Relaxed crystal structures

Pt7Sn8ReS8 (P1), relaxed in r2SCAN:
{"group": "P1", "cell": {"a": 8.751, "b": 8.724, "c": 8.741, "alpha": 89.83, "beta": 120.18, "gamma": 60.2}, "sites": [["Re", "1a", 0.9686, 0.6209, 0.5774], ["Pt", "1a", 0.0057, 0.127, 0.6383], ["Pt", "1a", 0.5089, 0.6118, 0.6256], ["Pt", "1a", 0.4953, 0.1356, 0.6308], ["Pt", "1a", 0.9933, 0.1181, 0.116], ["Pt", "1a", 0.0103, 0.6241, 0.1361], ["Pt", "1a", 0.503, 0.1168, 0.1205], ["Pt", "1a", 0.4905, 0.635, 0.1247], ["Sn", "1a", 0.8782, 0.4318, 0.1944], ["Sn", "1a", 0.1201, 0.9316, 0.4394], ["Sn", "1a", 0.617, 0.8149, 0.8193], ["Sn", "1a", 0.3738, 0.5479, 0.8129], ["Sn", "1a", 0.8846, 0.9249, 0.7003], ["Sn", "1a", 0.1109, 0.4367, 0.926], ["Sn", "1a", 0.6154, 0.3151, 0.3189], ["Sn", "1a", 0.3792, 0.0541, 0.317], ["S", "1a", 0.8806, 0.31, 0.8179], ["S", "1a", 0.1179, 0.3169, 0.5562], ["S", "1a", 0.6168, 0.6937, 0.4329], ["S", "1a", 0.3805, 0.9344, 0.9371], ["S", "1a", 0.8801, 0.8132, 0.3144], ["S", "1a", 0.1196, 0.8129, 0.056], ["S", "1a", 0.6211, 0.1915, 0.9373], ["S", "1a", 0.3821, 0.4339, 0.4387]]}

Pt7Sn8RuS8 (P1), relaxed in r2SCAN:
{"group": "P1", "cell": {"a": 8.705, "b": 8.718, "c": 8.69, "alpha": 89.95, "beta": 119.94, "gamma": 60.08}, "sites": [["Ru", "1a", 0.9814, 0.6187, 0.5844], ["Pt", "1a", 0.0072, 0.1268, 0.6369], ["Pt", "1a", 0.5086, 0.6127, 0.6228], ["Pt", "1a", 0.4937, 0.1355, 0.629], ["Pt", "1a", 0.9917, 0.1207, 0.1134], ["Pt", "1a", 0.01, 0.6265, 0.1345], ["Pt", "1a", 0.505, 0.1164, 0.1192], ["Pt", "1a", 0.4924, 0.6362, 0.1282], ["Sn", "1a", 0.8826, 0.4322, 0.1991], ["Sn", "1a", 0.1185, 0.9311, 0.4356], ["Sn", "1a", 0.6175, 0.8152, 0.8184], ["Sn", "1a", 0.3757, 0.5501, 0.8154], ["Sn", "1a", 0.8857, 0.9234, 0.6978], ["Sn", "1a", 0.1121, 0.4368, 0.9218], ["Sn", "1a", 0.6163, 0.3157, 0.3184], ["Sn", "1a", 0.3809, 0.0509, 0.3159], ["S", "1a", 0.8798, 0.3119, 0.8156], ["S", "1a", 0.1202, 0.3144, 0.5598], ["S", "1a", 0.6244, 0.694, 0.439], ["S", "1a", 0.3803, 0.9341, 0.9371], ["S", "1a", 0.8766, 0.8159, 0.3147], ["S", "1a", 0.1197, 0.8139, 0.0556], ["S", "1a", 0.6202, 0.1934, 0.9356], ["S", "1a", 0.3804, 0.4344, 0.4371]]}

AgPt8Sn7S8 (P1), relaxed in r2SCAN:
{"group": "P1", "cell": {"a": 8.685, "b": 8.68, "c": 8.699, "alpha": 89.8, "beta": 119.85, "gamma": 60.18}, "sites": [["Pt", "1a", 0.9928, 0.6213, 0.6145], ["Pt", "1a", 0.0069, 0.1319, 0.6364], ["Pt", "1a", 0.506, 0.6161, 0.6208], ["Pt", "1a", 0.4873, 0.1377, 0.6299], ["Pt", "1a", 0.9851, 0.1164, 0.1039], ["Pt", "1a", 0.0131, 0.6369, 0.1374], ["Pt", "1a", 0.507, 0.1143, 0.1244], ["Pt", "1a", 0.4723, 0.6512, 0.1227], ["Ag", "1a", 0.8748, 0.4372, 0.1977], ["Sn", "1a", 0.114, 0.9337, 0.4327], ["Sn", "1a", 0.6202, 0.8119, 0.8259], ["Sn", "1a", 0.3864, 0.5498, 0.8222], ["Sn", "1a", 0.8761, 0.9369, 0.6961], ["Sn", "1a", 0.1172, 0.4333, 0.9353], ["Sn", "1a", 0.6182, 0.32, 0.3167], ["Sn", "1a", 0.3719, 0.056, 0.3159], ["S", "1a", 0.8789, 0.3155, 0.8167], ["S", "1a", 0.1159, 0.3182, 0.5545], ["S", "1a", 0.6144, 0.6973, 0.4335], ["S", "1a", 0.376, 0.9395, 0.9382], ["S", "1a", 0.8777, 0.8107, 0.3156], ["S", "1a", 0.1203, 0.8143, 0.0627], ["S", "1a", 0.616, 0.193, 0.9342], ["S", "1a", 0.381, 0.4364, 0.4378]]}

Pt7Sn8WS8 (P1), relaxed in r2SCAN:
{"group": "P1", "cell": {"a": 8.771, "b": 8.761, "c": 8.701, "alpha": 90.19, "beta": 120.06, "gamma": 60.02}, "sites": [["W", "1a", 0.9683, 0.6145, 0.5603], ["Pt", "1a", 0.0057, 0.1248, 0.6387], ["Pt", "1a", 0.5103, 0.6115, 0.6252], ["Pt", "1a", 0.4997, 0.1318, 0.6329], ["Pt", "1a", 0.9946, 0.1181, 0.1164], ["Pt", "1a", 0.0101, 0.6246, 0.1368], ["Pt", "1a", 0.4991, 0.1221, 0.1171], ["Pt", "1a", 0.4916, 0.6342, 0.1248], ["Sn", "1a", 0.8769, 0.4329, 0.1924], ["Sn", "1a", 0.1248, 0.9307, 0.4406], ["Sn", "1a", 0.6187, 0.814, 0.8198], ["Sn", "1a", 0.3737, 0.5473, 0.8108], ["Sn", "1a", 0.8874, 0.92, 0.6993], ["Sn", "1a", 0.1087, 0.4398, 0.9218], ["Sn", "1a", 0.6158, 0.3158, 0.3194], ["Sn", "1a", 0.379, 0.0549, 0.3154], ["S", "1a", 0.8794, 0.3123, 0.8174], ["S", "1a", 0.1263, 0.3061, 0.5657], ["S", "1a", 0.6156, 0.6957, 0.4296], ["S", "1a", 0.3797, 0.9344, 0.9366], ["S", "1a", 0.8702, 0.8283, 0.3106], ["S", "1a", 0.12, 0.8121, 0.056], ["S", "1a", 0.623, 0.1918, 0.9375], ["S", "1a", 0.3821, 0.4331, 0.4398]]}

Pt7Sn8ReS8 (P1), relaxed in r2SCANh:
{"group": "P1", "cell": {"a": 8.725, "b": 8.696, "c": 8.715, "alpha": 89.78, "beta": 120.2, "gamma": 60.25}, "sites": [["Re", "1a", 0.97, 0.6208, 0.5797], ["Pt", "1a", 0.0048, 0.1283, 0.6385], ["Pt", "1a", 0.5085, 0.6126, 0.6257], ["Pt", "1a", 0.4957, 0.1356, 0.6318], ["Pt", "1a", 0.9941, 0.1178, 0.1171], ["Pt", "1a", 0.0097, 0.6248, 0.137], ["Pt", "1a", 0.503, 0.1171, 0.1212], ["Pt", "1a", 0.4909, 0.6352, 0.1257], ["Sn", "1a", 0.8787, 0.4315, 0.1956], ["Sn", "1a", 0.1199, 0.9321, 0.4404], ["Sn", "1a", 0.6168, 0.815, 0.8201], ["Sn", "1a", 0.3752, 0.5479, 0.8144], ["Sn", "1a", 0.8845, 0.9259, 0.7013], ["Sn", "1a", 0.111, 0.4368, 0.9282], ["Sn", "1a", 0.6148, 0.3153, 0.3195], ["Sn", "1a", 0.3796, 0.0541, 0.3181], ["S", "1a", 0.8811, 0.3103, 0.8188], ["S", "1a", 0.1194, 0.3151, 0.5567], ["S", "1a", 0.6147, 0.6953, 0.4322], ["S", "1a", 0.3804, 0.9351, 0.9371], ["S", "1a", 0.88, 0.8147, 0.3138], ["S", "1a", 0.1197, 0.8132, 0.0563], ["S", "1a", 0.6212, 0.1928, 0.9376], ["S", "1a", 0.3822, 0.4347, 0.4392]]}

Pt7Sn8MoS8 (P1), relaxed in r2SCAN:
{"group": "P1", "cell": {"a": 8.764, "b": 8.777, "c": 8.677, "alpha": 90.22, "beta": 119.85, "gamma": 59.87}, "sites": [["Mo", "1a", 0.9723, 0.6145, 0.5577], ["Pt", "1a", 0.0059, 0.1259, 0.6372], ["Pt", "1a", 0.5107, 0.6133, 0.6234], ["Pt", "1a", 0.5004, 0.1318, 0.632], ["Pt", "1a", 0.9954, 0.1202, 0.1147], ["Pt", "1a", 0.0099, 0.6267, 0.1365], ["Pt", "1a", 0.4999, 0.1236, 0.1157], ["Pt", "1a", 0.4928, 0.6351, 0.125], ["Sn", "1a", 0.8796, 0.4333, 0.1943], ["Sn", "1a", 0.1251, 0.9319, 0.4385], ["Sn", "1a", 0.6196, 0.8143, 0.8192], ["Sn", "1a", 0.376, 0.5486, 0.8112], ["Sn", "1a", 0.8884, 0.9206, 0.6976], ["Sn", "1a", 0.11, 0.4412, 0.9206], ["Sn", "1a", 0.616, 0.3172, 0.3184], ["Sn", "1a", 0.3805, 0.0545, 0.3145], ["S", "1a", 0.8799, 0.3147, 0.8156], ["S", "1a", 0.1285, 0.3021, 0.5656], ["S", "1a", 0.6134, 0.6977, 0.4269], ["S", "1a", 0.3799, 0.9352, 0.9361], ["S", "1a", 0.8686, 0.834, 0.3069], ["S", "1a", 0.12, 0.8137, 0.0544], ["S", "1a", 0.624, 0.1936, 0.9354], ["S", "1a", 0.3817, 0.4346, 0.4389]]}

PdPt8Sn7S8 (P1), relaxed in r2SCAN:
{"group": "P1", "cell": {"a": 8.673, "b": 8.683, "c": 8.673, "alpha": 89.62, "beta": 119.91, "gamma": 60.26}, "sites": [["Pt", "1a", 0.9928, 0.6213, 0.6145], ["Pt", "1a", 0.0079, 0.1309, 0.6371], ["Pt", "1a", 0.5099, 0.6135, 0.6263], ["Pt", "1a", 0.4888, 0.137, 0.63], ["Pt", "1a", 0.989, 0.1157, 0.1111], ["Pt", "1a", 0.0148, 0.631, 0.1418], ["Pt", "1a", 0.5072, 0.1144, 0.1252], ["Pt", "1a", 0.4811, 0.6462, 0.1287], ["Pd", "1a", 0.8775, 0.4342, 0.1996], ["Sn", "1a", 0.1177, 0.9303, 0.4376], ["Sn", "1a", 0.6216, 0.8116, 0.828], ["Sn", "1a", 0.3882, 0.5474, 0.8258], ["Sn", "1a", 0.8819, 0.9334, 0.7033], ["Sn", "1a", 0.1176, 0.4332, 0.937], ["Sn", "1a", 0.6189, 0.3179, 0.3182], ["Sn", "1a", 0.3748, 0.0542, 0.318], ["S", "1a", 0.882, 0.3138, 0.8202], ["S", "1a", 0.1015, 0.3258, 0.5322], ["S", "1a", 0.6169, 0.6965, 0.438], ["S", "1a", 0.3777, 0.9398, 0.9394], ["S", "1a", 0.8788, 0.8118, 0.3174], ["S", "1a", 0.1255, 0.8116, 0.0695], ["S", "1a", 0.6158, 0.1922, 0.9352], ["S", "1a", 0.3856, 0.4345, 0.4424]]}

Pt7Sn8TcS8 (P1), relaxed in r2SCAN:
{"group": "P1", "cell": {"a": 8.744, "b": 8.731, "c": 8.734, "alpha": 89.83, "beta": 120.09, "gamma": 60.16}, "sites": [["Tc", "1a", 0.9699, 0.6203, 0.5761], ["Pt", "1a", 0.006, 0.1272, 0.6376], ["Pt", "1a", 0.5072, 0.6132, 0.6245], ["Pt", "1a", 0.4962, 0.1347, 0.6304], ["Pt", "1a", 0.9932, 0.1199, 0.1151], ["Pt", "1a", 0.0097, 0.6257, 0.1354], ["Pt", "1a", 0.5033, 0.1179, 0.1197], ["Pt", "1a", 0.4916, 0.6355, 0.1265], ["Sn", "1a", 0.8798, 0.4323, 0.1963], ["Sn", "1a", 0.119, 0.9327, 0.4377], ["Sn", "1a", 0.6169, 0.815, 0.8191], ["Sn", "1a", 0.3747, 0.5493, 0.8146], ["Sn", "1a", 0.8863, 0.9244, 0.7006], ["Sn", "1a", 0.1118, 0.4378, 0.9259], ["Sn", "1a", 0.6156, 0.3156, 0.3189], ["Sn", "1a", 0.3803, 0.0534, 0.3167], ["S", "1a", 0.8805, 0.3119, 0.8169], ["S", "1a", 0.122, 0.3118, 0.5572], ["S", "1a", 0.6134, 0.6948, 0.4325], ["S", "1a", 0.3803, 0.935, 0.9371], ["S", "1a", 0.8778, 0.8178, 0.3101], ["S", "1a", 0.1197, 0.8142, 0.0559], ["S", "1a", 0.6208, 0.1933, 0.9358], ["S", "1a", 0.3815, 0.4343, 0.4382]]}

Pt7Sn8OsS8 (P1), relaxed in r2SCAN:
{"group": "P1", "cell": {"a": 8.72, "b": 8.71, "c": 8.699, "alpha": 89.99, "beta": 120.07, "gamma": 60.1}, "sites": [["Os", "1a", 0.9797, 0.6193, 0.5859], ["Pt", "1a", 0.0071, 0.1275, 0.6378], ["Pt", "1a", 0.5108, 0.6122, 0.6236], ["Pt", "1a", 0.4932, 0.137, 0.6298], ["Pt", "1a", 0.9919, 0.1197, 0.1143], ["Pt", "1a", 0.0111, 0.6256, 0.1358], ["Pt", "1a", 0.5053, 0.1154, 0.1206], ["Pt", "1a", 0.4908, 0.6364, 0.1256], ["Sn", "1a", 0.8805, 0.4328, 0.1971], ["Sn", "1a", 0.12, 0.9309, 0.4373], ["Sn", "1a", 0.6182, 0.8156, 0.8191], ["Sn", "1a", 0.3746, 0.5491, 0.8119], ["Sn", "1a", 0.884, 0.9249, 0.6981], ["Sn", "1a", 0.1117, 0.4361, 0.9229], ["Sn", "1a", 0.6163, 0.316, 0.3184], ["Sn", "1a", 0.3797, 0.0521, 0.3162], ["S", "1a", 0.88, 0.3108, 0.8168], ["S", "1a", 0.1171, 0.3191, 0.5594], ["S", "1a", 0.6263, 0.6942, 0.4383], ["S", "1a", 0.3806, 0.9338, 0.937], ["S", "1a", 0.8789, 0.8129, 0.3196], ["S", "1a", 0.1199, 0.8129, 0.0559], ["S", "1a", 0.6211, 0.1918, 0.9374], ["S", "1a", 0.3813, 0.4346, 0.4378]]}

Pt8AuSn7S8 (P1), relaxed in r2SCAN:
{"group": "P1", "cell": {"a": 8.667, "b": 8.657, "c": 8.717, "alpha": 89.67, "beta": 119.74, "gamma": 60.28}, "sites": [["Pt", "1a", 0.9928, 0.6213, 0.6145], ["Pt", "1a", 0.0062, 0.1328, 0.6358], ["Pt", "1a", 0.5052, 0.6161, 0.6199], ["Pt", "1a", 0.4866, 0.1377, 0.6302], ["Pt", "1a", 0.9858, 0.1168, 0.1058], ["Pt", "1a", 0.0123, 0.6351, 0.1368], ["Pt", "1a", 0.5064, 0.1145, 0.124], ["Pt", "1a", 0.4706, 0.651, 0.1227], ["Au", "1a", 0.8678, 0.4399, 0.1921], ["Sn", "1a", 0.114, 0.9336, 0.4335], ["Sn", "1a", 0.6194, 0.8106, 0.8258], ["Sn", "1a", 0.3874, 0.5494, 0.8226], ["Sn", "1a", 0.8762, 0.9365, 0.6972], ["Sn", "1a", 0.1164, 0.4331, 0.9343], ["Sn", "1a", 0.6179, 0.3192, 0.3172], ["Sn", "1a", 0.3727, 0.0562, 0.317], ["S", "1a", 0.8782, 0.315, 0.8146], ["S", "1a", 0.1137, 0.3201, 0.5516], ["S", "1a", 0.6138, 0.6974, 0.4335], ["S", "1a", 0.3744, 0.9406, 0.9372], ["S", "1a", 0.8773, 0.8116, 0.3159], ["S", "1a", 0.1184, 0.8158, 0.0628], ["S", "1a", 0.6148, 0.1925, 0.9333], ["S", "1a", 0.3805, 0.4364, 0.4377]]}

Pt7Sn8TcS8 (P1), relaxed in r2SCANh:
{"group": "P1", "cell": {"a": 8.719, "b": 8.704, "c": 8.709, "alpha": 89.81, "beta": 120.12, "gamma": 60.2}, "sites": [["Tc", "1a", 0.9716, 0.6199, 0.5781], ["Pt", "1a", 0.0055, 0.128, 0.6373], ["Pt", "1a", 0.5068, 0.6138, 0.6241], ["Pt", "1a", 0.4968, 0.1345, 0.6307], ["Pt", "1a", 0.994, 0.1196, 0.1155], ["Pt", "1a", 0.0091, 0.6263, 0.1358], ["Pt", "1a", 0.5033, 0.1181, 0.1198], ["Pt", "1a", 0.4922, 0.6355, 0.1269], ["Sn", "1a", 0.8804, 0.4318, 0.1969], ["Sn", "1a", 0.1189, 0.933, 0.4379], ["Sn", "1a", 0.6167, 0.8149, 0.8193], ["Sn", "1a", 0.3762, 0.5491, 0.8156], ["Sn", "1a", 0.8864, 0.9254, 0.7014], ["Sn", "1a", 0.1121, 0.4376, 0.9278], ["Sn", "1a", 0.6153, 0.3156, 0.3191], ["Sn", "1a", 0.3808, 0.0533, 0.317], ["S", "1a", 0.881, 0.3122, 0.8171], ["S", "1a", 0.1236, 0.3095, 0.5571], ["S", "1a", 0.6113, 0.6963, 0.4315], ["S", "1a", 0.3804, 0.9355, 0.9367], ["S", "1a", 0.8779, 0.8191, 0.3091], ["S", "1a", 0.12, 0.8142, 0.0559], ["S", "1a", 0.6209, 0.1944, 0.9354], ["S", "1a", 0.3817, 0.4349, 0.4381]]}
